Relaxed structures: BeZn3Te4

In BeZn3Te4, a fraction x of the Te atoms was replaced by S. Every composition used one cell of 8 atoms with 4 of these sites, and the atoms and the lattice relaxed.

BeZn3Te4 (P-43m), relaxed in PBEsol (VASP):
{"group": "P-43m", "cell": {"a": 5.955}, "sites": [["Be", "1a", 0, 0, 0], ["Te", "4e", 0.2388, 0.2388, 0.2388], ["Zn", "3c", 0, 0.5, 0.5]]}

BeZn3Te4 (P-43m), relaxed in LDA (GPAW):
{"group": "P-43m", "cell": {"a": 5.87}, "sites": [["Be", "1a", 0, 0, 0], ["Te", "4e", 0.2396, 0.2396, 0.2396], ["Zn", "3c", 0, 0.5, 0.5]]}

BeZn3Te4 (P-43m), relaxed in SCAN+rVV10 (VASP):
{"group": "P-43m", "cell": {"a": 5.951}, "sites": [["Be", "1a", 0, 0, 0], ["Te", "4e", 0.2395, 0.2395, 0.2395], ["Zn", "3c", 0, 0.5, 0.5]]}

BeZn3Te4 (P-43m), relaxed in HSE06 (VASP):
{"group": "P-43m", "cell": {"a": 6.014}, "sites": [["Be", "1a", 0, 0, 0], ["Te", "4e", 0.2379, 0.2379, 0.2379], ["Zn", "3c", 0, 0.5, 0.5]]}

BeZn3Te3S (R3m), relaxed in PBEsol (VASP):
{"group": "R3m", "cell": {"a": 8.189, "c": 9.959}, "sites": [["Be", "3a", 0, 0, 0.0207], ["S", "3a", 0, 0, 0.238], ["Te", "9b", 0.175, 0.35, 0.5877], ["Zn", "9b", 0.0198, 0.5099, 0.9928]]}

BeZn3Te2S2 (Cmm2), relaxed in LDA (GPAW):
{"group": "Cmm2", "cell": {"a": 7.796, "b": 7.861, "c": 5.496}, "sites": [["Be", "2a", 0, 0, 0.9635], ["S", "4d", 0.2364, 0, 0.7612], ["Te", "4e", 0, 0.2381, 0.2373], ["Zn", "2b", 0, 0.5, 0.9727], ["Zn", "4c", 0.25, 0.25, 0.5334]]}

BeZn3Te2S2 (Cmm2), relaxed in r2SCAN (GPAW):
{"group": "Cmm2", "cell": {"a": 7.941, "b": 8.011, "c": 5.591}, "sites": [["Be", "2a", 0, 0, 0.9639], ["S", "4d", 0.2358, 0, 0.7611], ["Te", "4e", 0, 0.2386, 0.2374], ["Zn", "2b", 0, 0.5, 0.9737], ["Zn", "4c", 0.25, 0.25, 0.5327]]}

BeZn3Te2S2 (Cmm2), relaxed in HSE06 (VASP):
{"group": "Cmm2", "cell": {"a": 7.965, "b": 8.061, "c": 5.627}, "sites": [["Be", "2a", 0, 0, 0.9626], ["S", "4d", 0.2338, 0, 0.7626], ["Te", "4e", 0, 0.2366, 0.2352], ["Zn", "2b", 0, 0.5, 0.9754], ["Zn", "4c", 0.25, 0.25, 0.5331]]}

BeZn3TeS3 (R3m), relaxed in PBEsol (VASP):
{"group": "R3m", "cell": {"a": 7.634, "c": 9.445}, "sites": [["Be", "3a", 0, 0, 0.0175], ["S", "9b", 0.0198, 0.5099, 0.7465], ["Te", "3a", 0, 0, 0.7641], ["Zn", "9b", 0.019, 0.5095, 0.993]]}

BeZn3TeS3 (R3m), relaxed in r2SCAN (GPAW):
{"group": "R3m", "cell": {"a": 7.672, "c": 9.476}, "sites": [["Be", "3a", 0, 0, 0.0164], ["S", "9b", 0.0188, 0.5094, 0.7469], ["Te", "3a", 0, 0, 0.7624], ["Zn", "9b", 0.019, 0.5095, 0.9935]]}

BeZn3TeS3 (R3m), relaxed in SCAN+rVV10 (VASP):
{"group": "R3m", "cell": {"a": 7.638, "c": 9.444}, "sites": [["Be", "3a", 0, 0, 0.0164], ["S", "9b", 0.0198, 0.5099, 0.7469], ["Te", "3a", 0, 0, 0.7624], ["Zn", "9b", 0.02, 0.51, 0.9935]]}

BeZn3S4 (P-43m), relaxed in PBEsol (VASP):
{"group": "P-43m", "cell": {"a": 5.229}, "sites": [["Be", "1a", 0, 0, 0], ["S", "4e", 0.2352, 0.2352, 0.2352], ["Zn", "3c", 0, 0.5, 0.5]]}

BeZn3S4 (P-43m), relaxed in LDA (GPAW):
{"group": "P-43m", "cell": {"a": 5.166}, "sites": [["Be", "1a", 0, 0, 0], ["S", "4e", 0.2361, 0.2361, 0.2361], ["Zn", "3c", 0, 0.5, 0.5]]}

BeZn3S4 (P-43m), relaxed in r2SCAN (GPAW):
{"group": "P-43m", "cell": {"a": 5.251}, "sites": [["Be", "1a", 0, 0, 0], ["S", "4e", 0.2362, 0.2362, 0.2362], ["Zn", "3c", 0, 0.5, 0.5]]}

BeZn3S4 (P-43m), relaxed in SCAN+rVV10 (VASP):
{"group": "P-43m", "cell": {"a": 5.238}, "sites": [["Be", "1a", 0, 0, 0], ["S", "4e", 0.2358, 0.2358, 0.2358], ["Zn", "3c", 0, 0.5, 0.5]]}
